Relaxed crystal structures

AuSi (Imma), relaxed in r2SCAN:
{"group": "Imma", "cell": {"a": 3.78, "b": 5.384, "c": 10.581}, "sites": [["Au", "4a", 0, 0, 0], ["Si", "4e", 0, 0.25, 0.1911]]}

Cu7Be (P4/mmm), relaxed in r2SCAN:
{"group": "P4/mmm", "cell": {"a": 2.556, "c": 13.433}, "sites": [["Be", "1a", 0, 0, 0], ["Cu", "2h", 0.5, 0.5, 0.1062], ["Cu", "2g", 0, 0, 0.2383], ["Cu", "2h", 0.5, 0.5, 0.3692], ["Cu", "1b", 0, 0, 0.5]]}
